DyMoO4 (I41/amd)

DyMoO4 was built from GdMoO4 (I41/amd; itself a constructed crystal) by replacing Gd by Dy.

We optimised the atoms and lattice with plane-wave PBEsol in our DFT code, keeping the symmetry. We then ran r2SCAN (VASP) on the result. For comparison we relaxed it with the machine-learned potential MACE-MPA-0.

Computing times, on virtual CPUs of a shared AMD EPYC server
Method | k-points | One run
PBEsol (our DFT code) | 7×7×7 | 85 s on 2 CPUs
r2SCAN (VASP) | 7×7×7 | not given
HSE06 (our DFT code) | 7×7×7 | 5.7 min on 16 CPUs
HISS (our DFT code) | 4×4×4 | 2.4 min on 4 CPUs
MACE-MPA-0 | n/a | under 1 s on 1 CPU
One run is the wall time to compute the 12-atom cell from scratch, at fixed geometry with those k-points, plus any analysis of its bands, orbitals and charges, which differs between methods.

A machine-learned potential finds that this structure, once disturbed, distorts and gains at least 6 meV per atom. PBEsol often misses the gap of magnetic compounds like this one. PBEsol: Without U the 4f levels lie too near the Fermi level. r2SCAN: Without U the 4f levels lie too near the Fermi level. The spins were started parallel, and another order may lie lower.

Property | Method and value
Formation energy (eV/atom) | PBEsol gives −2.601
Spin moment per atom (μB) | PBEsol gives 0.68, r2SCAN gives 0.90
Volume per atom (Å³) | PBEsol gives 14.40, MACE-MPA-0 gives 14.92
Bulk modulus (GPa) | MACE-MPA-0 gives 118

It has no band gap in PBEsol, and the states at the Fermi level are mainly Dy f. PBEsol+DMFT in the program w2dynamics has no result, as its Monte Carlo chains stayed in different states.

At 0 K, MACE-MPA-0 finds no imaginary vibration at the zone centre.

The crystal is tetragonal (I41/amd). Its primitive cell in POSCAR format:
DyMoO4
1.0
-3.6451 3.6451 3.2504
3.6451 -3.6451 3.2504
3.6451 3.6451 -3.2504
O Mo Dy
8 2 2
Direct
0.1325 0.3222 0.8103
0.6175 0.9278 0.6897
0.0722 0.7619 0.6897
0.6778 0.4881 0.8103
0.5119 0.3222 0.1897
0.2381 0.9278 0.3103
0.0722 0.3825 0.3103
0.6778 0.8675 0.1897
0.5 0.5 0
0.25 0.75 0.5
0.75 0.25 0.5
0 0 0